Relaxed structures from a DFT study of gaseous CF2ClCF2Cl; name: 1,2-dichlorotetrafluoroethane

They can include metastable forms and fragments. An ion may have rearranged or come apart. Learned potentials proposed many of the starting structures.

The neutral form of the molecule with SMILES ClC(F)(F)C(F)(F)Cl (2 C, 2 Cl and 4 F atoms, singlet), relaxed in ωB97X-D3(BJ):
8
pbc="F F F"
Cl -1.147 -0.083 -1.82
C -0.758 -0.14 -0.112
F -1.057 -1.347 0.38
F -1.474 0.778 0.546
C 0.758 0.14 0.112
F 1.474 -0.777 -0.547
F 1.057 1.347 -0.379
Cl 1.147 0.082 1.82

The cation of the molecule with SMILES ClC(F)(F)C(F)(F)Cl (2 C, 2 Cl and 4 F atoms, charge +1, doublet), relaxed in ωB97X-D3(BJ):
8
pbc="F F F"
Cl -1.191 -0.066 -1.811
C -1.054 -0.198 -0.154
F -1.137 -1.37 0.372
F -1.559 0.734 0.577
C 1.054 0.198 0.154
F 1.56 -0.736 -0.574
F 1.139 1.369 -0.376
Cl 1.188 0.07 1.811

The anion of the molecule with SMILES ClC(F)(F)C(F)(F)Cl (2 C, 2 Cl and 4 F atoms, charge -1, doublet), relaxed in ωB97X-D3(BJ):
8
pbc="F F F"
Cl -1.458 0.495 -1.743
C -0.754 -0.112 -0.146
F -0.999 -1.426 -0.11
F -1.459 0.488 0.818
C 0.709 0.172 -0.006
F 1.418 -0.435 -0.972
F 0.956 1.491 -0.042
Cl 1.587 -0.672 2.202

The neutral form of the molecule with SMILES F[C](Cl)C(F)(F)Cl (2 C, 2 Cl and 3 F atoms, doublet), relaxed in ωB97X-D3(BJ):
7
pbc="F F F"
F 1.592 -0.888 0.377
C 0.781 -0.205 -0.416
Cl 1.471 1.117 -1.205
C -0.627 -0.089 0.106
F -1.428 0.41 -0.844
F -1.076 -1.307 0.446
Cl -0.713 0.961 1.536

The cation of the molecule with SMILES F[C](Cl)C(F)(F)Cl (2 C, 2 Cl and 3 F atoms, charge +1, singlet), relaxed in ωB97X-D3(BJ):
7
pbc="F F F"
F 1.422 -1.092 0.324
C 0.789 -0.184 -0.27
Cl 1.534 0.728 -1.37
C -0.684 0.022 0.151
F -1.359 0.577 -0.836
F -1.206 -1.143 0.485
Cl -0.497 1.093 1.516

The anion of the molecule with SMILES F[C](Cl)C(F)(F)Cl (2 C, 2 Cl and 3 F atoms, charge -1, singlet), relaxed in ωB97X-D3(BJ):
7
pbc="F F F"
F 1.358 -1.081 0.849
C 0.778 -0.408 -0.153
Cl 1.851 0.437 -1.168
C -0.537 -0.351 -0.262
F -1.162 0.261 -1.238
F -1.351 -1.016 0.525
Cl -0.937 2.157 1.446
